Relaxed structures: Cmc21 Y3GaO6(110) on Fdd2 TiP2S6(110)

4 cells of Y3GaO6(110) on 1 of TiP2S6(110), with [1-10] along [1-10]; the film is strained by −2.4% and −5.0% in the plane and +4.0% along its normal. The learned potential PET-MAD placed the film on the substrate, for up to three pairs of terminations. DFT then relaxed up to 6 Å on each side of the interface, with the rest of the substrate held and the rest of the film rigid, and the same atoms of each slab alone.

The interface (24 Ga, 144 O, 24 P, 72 S, 12 Ti and 72 Y atoms), relaxed in r2SCAN+rVV10:
348
Lattice="6.7234 0 0 0 21.0637 0 0 0 56" pbc="T T F"
S 5.022 15.742 7.098
S 4.814 12.388 7.335
S 1.912 14.223 7.348
P 3.812 14.361 7.676
S 1.493 6.889 7.765
S 4.95 8.815 7.823
S 1.943 10.344 7.763
P 1.526 8.688 8.803
Ti 4.107 10.923 8.812
P 6.114 8.797 9.448
P 4.075 14.108 9.899
Ti 1.368 6.149 9.961
S 0.266 4.04 10.327
S 3.133 12.355 10.438
S 2.817 1.649 10.496
S 3.351 4.986 10.539
S 5.829 10.478 10.485
S 6.043 14.176 10.465
S 5.968 7.073 10.561
S 2.458 8.289 10.553
S 0.046 20.786 10.636
S 6.518 17.447 10.787
S 3.131 19.415 10.774
S 3.189 15.631 10.91
P 2.095 3.449 10.998
P 6.372 19.184 11.801
Ti 5.274 15.76 12.071
Ti 1.937 21.037 12.145
P 4.254 19.194 12.438
P 2.033 3.409 13.222
S 0.65 15.524 13.402
S 4.094 17.452 13.437
S 0.743 19.42 13.496
S 3.872 20.79 13.605
S 1.149 1.654 13.724
S 3.992 3.622 13.659
S 0.572 12.186 13.669
S 4.451 14.154 13.735
S 4.572 10.259 13.788
S 0.977 8.888 13.898
S 1.07 4.993 13.992
S 4.35 6.92 13.957
P 6.41 13.94 14.171
P 4.195 8.674 14.962
Ti 3.138 5.261 15.268
Ti 6.5 10.526 15.268
P 2.082 8.674 15.573
P 6.59 13.94 16.364
S 5.207 4.993 16.544
S 1.927 6.92 16.579
S 5.3 8.888 16.638
S 1.705 10.259 16.748
S 5.128 1.654 16.812
S 1.826 14.154 16.801
S 2.284 3.622 16.877
S 5.705 12.186 16.866
S 2.405 20.79 16.93
S 5.534 19.42 17.04
S 5.627 15.524 17.134
S 2.183 17.452 17.099
P 4.244 3.409 17.314
P 2.028 19.206 18.104
Ti 0.972 15.792 18.41
Ti 4.333 21.058 18.41
P 6.638 19.206 18.716
P 4.423 3.409 19.506
S 3.04 15.524 19.686
S 6.484 17.452 19.721
S 3.133 19.42 19.78
S 6.382 3.622 19.943
S 6.262 20.79 19.89
S 3.538 1.654 20.008
S 2.962 12.186 19.954
S 0.118 14.154 20.019
S 0.239 10.259 20.072
S 0.016 6.92 20.241
S 3.367 8.888 20.182
S 3.46 4.993 20.276
P 2.077 13.94 20.456
P 6.578 8.665 21.243
Ti 2.171 10.496 21.534
Ti 5.549 5.245 21.574
P 4.468 8.661 21.878
S 0.961 5.032 22.663
P 2.054 13.961 22.691
S 4.327 6.916 22.887
S 0.974 8.886 22.916
S 4.063 10.256 23.046
S 0.817 1.722 23.117
S 4.77 3.724 23.25
S 1.316 12.159 23.186
S 0.795 15.483 23.19
S 1.626 18.694 23.224
S 4.916 20.945 23.17
S 4.87 17.54 23.276
S 3.871 14.537 23.401
P 0.036 3.544 23.662
Ti 2.756 16.637 23.859
P 4.704 19.317 24.327
Ti 6.537 0.468 24.868
P 2.569 19.225 24.946
S 2.136 0.019 25.65
P 0.38 3.729 25.845
S 5.839 19.474 25.983
S 2.657 17.457 26.067
S 2.234 3.138 26.201
S 6.553 5.577 26.182
S 5.744 2.054 26.256
O 3.925 9.528 28.327
O 3.887 14.82 28.318
O 3.895 20.084 28.35
O 3.943 4.303 28.411
Y 1.949 5.081 28.549
O 0.145 14.636 28.541
O 0.142 19.935 28.514
O 0.176 9.373 28.557
Y 1.99 10.375 28.614
Y 1.947 15.667 28.618
Y 1.96 20.978 28.634
O 0.149 3.979 28.706
Ga 5.42 10.281 29.103
Ga 5.396 15.56 29.086
Ga 5.393 20.828 29.139
Ga 5.441 5.02 29.168
O 5.624 6.786 29.445
O 5.567 12.056 29.407
O 5.568 17.336 29.379
O 5.572 1.522 29.451
O 2.013 6.706 29.906
Y 3.831 7.915 30.041
O 1.996 11.983 29.956
O 1.985 17.241 29.994
O 2.006 1.444 30.054
Y 3.815 2.698 30.101
Y 3.81 13.21 30.058
Y 3.798 18.469 30.064
O 2.161 4.085 30.513
O 2.187 9.343 30.502
O 2.149 14.61 30.499
O 2.139 19.87 30.499
Y 0.372 8.083 30.646
Y 0.357 2.836 30.721
Y 0.34 13.352 30.653
Y 0.339 18.617 30.676
O 5.264 9.464 30.844
O 5.245 14.752 30.836
O 5.242 4.212 30.918
O 5.243 19.993 30.857
O 4.026 1.573 32.045
O 4.015 6.856 32.027
O 4.016 12.122 32.022
O 4.015 17.38 32.024
Y 2.129 0.222 32.178
Y 2.143 5.49 32.162
Y 2.132 10.752 32.17
Y 2.124 16.016 32.173
O 0.328 1.433 32.446
O 0.343 6.716 32.398
O 0.332 11.978 32.396
O 0.324 17.238 32.405
O 0.581 4.037 32.798
O 0.577 9.299 32.784
Y 5.524 10.511 32.818
O 0.56 14.557 32.776
Y 5.515 15.778 32.83
O 0.562 19.815 32.775
Y 5.531 5.263 32.861
Y 5.518 21.046 32.852
O 3.59 4.238 33.499
O 3.593 9.505 33.492
O 3.585 14.765 33.489
O 3.584 20.027 33.494
Ga 3.81 2.451 33.661
Ga 3.807 7.716 33.654
Ga 3.811 12.976 33.655
Ga 3.81 18.241 33.654
O 2.396 1.446 34.275
O 2.396 6.712 34.275
O 2.396 11.978 34.275
O 2.396 17.244 34.275
Y 0.528 2.592 34.418
Y 0.528 7.858 34.418
Y 0.528 13.124 34.418
Y 0.528 18.39 34.418
O 5.111 1.624 34.69
O 5.111 6.89 34.69
O 5.111 12.156 34.69
O 5.111 17.422 34.69
O 5.662 4.27 35.369
O 5.662 9.536 35.369
O 5.662 14.802 35.369
O 5.662 20.067 35.369
Y 3.515 5.223 35.649
Y 3.515 10.489 35.649
Y 3.515 15.755 35.649
Y 3.515 21.021 35.649
O 1.66 4.048 35.802
O 1.66 9.314 35.802
O 1.66 14.58 35.802
O 1.66 19.846 35.802
Ga 0.246 5.058 36.433
Ga 0.246 10.324 36.433
Ga 0.246 15.59 36.433
Ga 0.246 20.856 36.433
O 0.435 1.582 36.574
O 0.435 6.848 36.574
O 0.435 12.114 36.574
O 0.435 17.38 36.574
Y 5.238 2.606 37.181
Y 5.238 7.872 37.181
Y 5.238 13.138 37.181
Y 5.238 18.404 37.181
O 3.458 1.381 37.303
O 3.458 6.647 37.303
O 3.458 11.913 37.303
O 3.458 17.179 37.303
O 3.722 4.06 37.618
O 3.722 9.326 37.618
O 3.722 14.592 37.618
O 3.722 19.858 37.618
Y 1.896 2.838 37.924
Y 1.896 8.104 37.924
Y 1.896 13.37 37.924
Y 1.896 18.636 37.924
O 0.003 4.193 38.064
O 0.003 9.459 38.064
O 0.003 14.725 38.064
O 0.003 19.991 38.064
O 5.553 1.561 39.172
O 5.553 6.827 39.172
O 5.553 12.093 39.172
O 5.553 17.359 39.172
Y 3.64 0.208 39.315
Y 3.64 5.474 39.315
Y 3.64 10.74 39.315
Y 3.64 16.006 39.315
O 1.821 1.426 39.623
O 1.821 6.692 39.623
O 1.821 11.958 39.623
O 1.821 17.224 39.623
O 2.081 4.02 39.938
O 2.081 9.286 39.938
O 2.081 14.551 39.938
O 2.081 19.817 39.938
Y 0.299 5.242 40.061
Y 0.299 10.507 40.061
Y 0.299 15.773 40.061
Y 0.299 21.039 40.061
O 5.075 4.223 40.665
O 5.075 9.489 40.665
O 5.075 14.755 40.665
O 5.075 20.021 40.665
Ga 5.305 2.435 40.802
Ga 5.305 7.701 40.802
Ga 5.305 12.967 40.802
Ga 5.305 18.233 40.802
O 3.893 1.446 41.444
O 3.893 6.712 41.444
O 3.893 11.978 41.444
O 3.893 17.244 41.444
Y 2.024 2.592 41.587
Y 2.024 7.858 41.587
Y 2.024 13.124 41.587
Y 2.024 18.39 41.587
O 6.608 1.624 41.859
O 6.608 6.89 41.859
O 6.608 12.156 41.859
O 6.608 17.422 41.859
O 0.435 4.27 42.539
O 0.435 9.536 42.539
O 0.435 14.802 42.539
O 0.435 20.067 42.539
Y 5.011 5.223 42.818
Y 5.011 10.489 42.818
Y 5.011 15.755 42.818
Y 5.011 21.021 42.818
O 3.157 4.048 42.972
O 3.157 9.314 42.972
O 3.157 14.58 42.972
O 3.157 19.846 42.972
Ga 1.743 5.058 43.602
Ga 1.743 10.324 43.602
Ga 1.743 15.59 43.602
Ga 1.743 20.856 43.602
O 1.95 1.582 43.75
O 1.95 6.848 43.75
O 1.95 12.114 43.75
O 1.95 17.38 43.75
Y 0.02 2.599 44.405
Y 0.02 7.865 44.405
Y 0.02 13.131 44.405
Y 0.02 18.397 44.405
O 4.973 1.379 44.457
O 4.973 6.645 44.457
O 4.973 11.91 44.457
O 4.973 17.177 44.457
O 5.217 4.062 44.84
O 5.217 9.328 44.84
O 5.217 14.594 44.84
O 5.217 19.86 44.84
Y 3.418 2.835 45.059
Y 3.418 8.101 45.059
Y 3.418 13.367 45.059
Y 3.418 18.633 45.059
O 1.531 4.185 45.215
O 1.531 9.45 45.215
O 1.531 14.716 45.215
O 1.531 19.982 45.215
O 0.291 1.551 46.385
O 0.291 6.817 46.385
O 0.291 12.083 46.385
O 0.291 17.349 46.385
Y 5.192 0.172 46.575
Y 5.192 5.438 46.575
Y 5.192 10.704 46.575
Y 5.192 15.97 46.575
O 3.378 1.428 46.729
O 3.378 6.694 46.729
O 3.378 11.96 46.729
O 3.378 17.226 46.729
Y 1.72 0.016 47.177
Y 1.72 5.282 47.177
Y 1.72 10.548 47.177
Y 1.72 15.814 47.177
O 3.546 4.069 47.281
O 3.546 9.335 47.281
O 3.546 14.601 47.281
O 3.546 19.867 47.281
O 6.687 4.131 47.831
O 6.687 9.397 47.831
O 6.687 14.663 47.831
O 6.687 19.929 47.831
Ga 0.134 2.362 48.135
Ga 0.134 7.628 48.135
Ga 0.134 12.894 48.135
Ga 0.134 18.16 48.135
Y 3.576 2.46 48.614
Y 3.576 7.726 48.614
Y 3.576 12.992 48.614
Y 3.576 18.258 48.614
O 5.384 1.438 48.673
O 5.384 6.704 48.673
O 5.384 11.97 48.673
O 5.384 17.236 48.673
O 1.637 1.627 48.907
O 1.637 6.893 48.907
O 1.637 12.159 48.907
O 1.637 17.425 48.907

The strained slab of Cmc21 Y3GaO6(110) alone (24 Ga, 144 O and 72 Y atoms), relaxed in r2SCAN+rVV10:
240
Lattice="6.7234 0 0 0 21.0637 0 0 0 33.6" pbc="T T F"
O 3.91 4.29 6.52
O 3.909 9.556 6.52
O 3.909 14.823 6.521
O 3.909 20.089 6.521
O 0.166 4.115 6.744
O 0.166 9.381 6.744
O 0.165 14.647 6.744
O 0.166 19.913 6.744
Y 1.973 5.137 6.808
Y 1.973 10.403 6.808
Y 1.973 15.669 6.809
Y 1.973 20.935 6.809
Ga 5.414 5.034 7.288
Ga 5.414 10.3 7.288
Ga 5.413 15.567 7.288
Ga 5.414 20.832 7.288
O 5.582 1.538 7.594
O 5.582 6.804 7.594
O 5.582 12.071 7.593
O 5.582 17.337 7.594
O 2.002 1.472 8.152
O 2.002 6.738 8.15
O 2.002 12.004 8.15
O 2.002 17.27 8.151
Y 3.823 2.689 8.251
Y 3.823 7.955 8.251
Y 3.823 13.221 8.251
Y 3.823 18.487 8.251
O 2.165 4.1 8.689
O 2.165 9.366 8.689
O 2.165 14.632 8.689
O 2.165 19.897 8.689
Y 0.352 2.844 8.849
Y 0.352 8.11 8.848
Y 0.352 13.376 8.848
Y 0.352 18.642 8.849
O 5.254 4.224 9.035
O 5.254 9.49 9.035
O 5.253 14.756 9.035
O 5.254 20.022 9.035
O 4.015 1.6 10.211
O 4.015 6.866 10.211
O 4.015 12.132 10.211
O 4.015 17.398 10.211
Y 2.127 0.241 10.361
Y 2.127 5.506 10.361
Y 2.127 10.773 10.361
Y 2.127 16.038 10.361
O 0.328 1.462 10.584
O 0.329 6.728 10.584
O 0.329 11.994 10.584
O 0.329 17.26 10.584
Y 5.522 0.002 11.017
O 0.569 4.046 10.963
Y 5.522 5.268 11.017
O 0.569 9.312 10.963
Y 5.522 10.534 11.017
O 0.569 14.578 10.963
Y 5.522 15.8 11.017
O 0.569 19.844 10.963
O 3.588 4.252 11.671
O 3.588 9.518 11.671
O 3.588 14.784 11.671
O 3.588 20.05 11.671
Ga 3.808 2.465 11.837
Ga 3.808 7.731 11.837
Ga 3.808 12.996 11.837
Ga 3.808 18.263 11.837
O 2.393 1.463 12.454
O 2.393 6.729 12.454
O 2.393 11.995 12.454
O 2.393 17.261 12.454
Y 0.525 2.609 12.596
Y 0.525 7.875 12.596
Y 0.525 13.141 12.596
Y 0.525 18.407 12.596
O 5.109 1.641 12.868
O 5.109 6.907 12.868
O 5.109 12.173 12.868
O 5.109 17.439 12.868
O 5.66 4.287 13.548
O 5.66 9.553 13.548
O 5.66 14.819 13.548
O 5.66 20.084 13.548
Y 3.512 5.24 13.827
Y 3.512 10.506 13.827
Y 3.512 15.772 13.827
Y 3.512 21.038 13.827
O 1.658 4.065 13.981
O 1.658 9.331 13.981
O 1.658 14.597 13.981
O 1.658 19.863 13.981
Ga 0.243 5.075 14.611
Ga 0.243 10.341 14.611
Ga 0.243 15.607 14.611
Ga 0.243 20.873 14.611
O 0.433 1.599 14.752
O 0.433 6.865 14.752
O 0.433 12.13 14.752
O 0.433 17.396 14.752
Y 5.235 2.623 15.36
Y 5.235 7.889 15.36
Y 5.235 13.155 15.36
Y 5.235 18.421 15.36
O 3.455 1.398 15.481
O 3.455 6.664 15.481
O 3.455 11.93 15.481
O 3.455 17.196 15.481
O 3.719 4.077 15.797
O 3.719 9.343 15.797
O 3.719 14.609 15.797
O 3.719 19.875 15.797
Y 1.894 2.855 16.103
Y 1.894 8.121 16.103
Y 1.894 13.387 16.103
Y 1.894 18.653 16.103
O 0 4.21 16.242
O 0 9.476 16.242
O 0 14.742 16.242
O 0 20.008 16.242
O 5.551 1.578 17.351
O 5.551 6.844 17.351
O 5.551 12.11 17.351
O 5.551 17.376 17.351
Y 3.638 0.225 17.494
Y 3.638 5.491 17.494
Y 3.638 10.757 17.494
Y 3.638 16.023 17.494
O 1.818 1.443 17.802
O 1.818 6.709 17.802
O 1.818 11.975 17.802
O 1.818 17.241 17.802
O 2.079 4.037 18.116
O 2.079 9.303 18.116
O 2.079 14.568 18.116
O 2.079 19.834 18.116
Y 0.296 5.258 18.24
Y 0.296 10.524 18.24
Y 0.296 15.79 18.24
Y 0.296 21.056 18.24
O 5.072 4.24 18.843
O 5.072 9.506 18.843
O 5.072 14.772 18.843
O 5.072 20.038 18.843
Ga 5.302 2.452 18.98
Ga 5.302 7.718 18.98
Ga 5.302 12.984 18.98
Ga 5.302 18.25 18.98
O 3.89 1.463 19.623
O 3.89 6.729 19.623
O 3.89 11.995 19.623
O 3.89 17.261 19.623
Y 2.022 2.609 19.766
Y 2.022 7.875 19.766
Y 2.022 13.141 19.766
Y 2.022 18.407 19.766
O 6.605 1.641 20.038
O 6.605 6.907 20.038
O 6.605 12.173 20.038
O 6.605 17.439 20.038
O 0.433 4.287 20.717
O 0.433 9.553 20.717
O 0.433 14.819 20.717
O 0.433 20.084 20.717
Y 5.009 5.24 20.997
Y 5.009 10.506 20.997
Y 5.009 15.772 20.997
Y 5.009 21.038 20.997
O 3.154 4.065 21.15
O 3.154 9.331 21.15
O 3.154 14.597 21.15
O 3.154 19.863 21.15
Ga 1.74 5.075 21.781
Ga 1.74 10.341 21.781
Ga 1.74 15.607 21.781
Ga 1.74 20.873 21.781
O 1.948 1.599 21.929
O 1.948 6.865 21.929
O 1.948 12.131 21.929
O 1.948 17.397 21.929
O 4.971 1.396 22.635
Y 0.018 2.616 22.584
O 4.971 6.662 22.635
Y 0.018 7.882 22.584
O 4.971 11.928 22.635
Y 0.018 13.148 22.584
O 4.971 17.194 22.635
Y 0.018 18.414 22.584
O 5.215 4.079 23.018
O 5.215 9.345 23.018
O 5.215 14.611 23.018
O 5.215 19.877 23.018
Y 3.415 2.852 23.238
Y 3.415 8.118 23.238
Y 3.415 13.384 23.238
Y 3.415 18.65 23.238
O 1.528 4.202 23.393
O 1.528 9.467 23.393
O 1.528 14.734 23.393
O 1.528 19.999 23.393
O 0.288 1.568 24.564
O 0.288 6.834 24.564
O 0.288 12.1 24.564
O 0.288 17.366 24.564
Y 5.189 0.189 24.753
Y 5.189 5.455 24.753
Y 5.189 10.721 24.753
Y 5.189 15.987 24.753
O 3.376 1.445 24.907
O 3.376 6.711 24.907
O 3.376 11.977 24.907
O 3.376 17.243 24.907
Y 1.718 0.033 25.355
Y 1.718 5.299 25.355
Y 1.718 10.565 25.355
Y 1.718 15.831 25.355
O 3.543 4.086 25.459
O 3.543 9.352 25.459
O 3.543 14.618 25.459
O 3.543 19.884 25.459
O 6.684 4.148 26.01
O 6.684 9.414 26.01
O 6.684 14.68 26.01
O 6.684 19.946 26.01
Ga 0.132 2.379 26.314
Ga 0.132 7.645 26.314
Ga 0.132 12.911 26.314
Ga 0.132 18.177 26.314
Y 3.573 2.477 26.792
Y 3.573 7.743 26.792
Y 3.573 13.009 26.792
Y 3.573 18.275 26.792
O 5.382 1.455 26.852
O 5.382 6.721 26.852
O 5.382 11.987 26.852
O 5.382 17.253 26.852
O 1.634 1.644 27.085
O 1.634 6.91 27.085
O 1.634 12.176 27.085
O 1.634 17.442 27.085
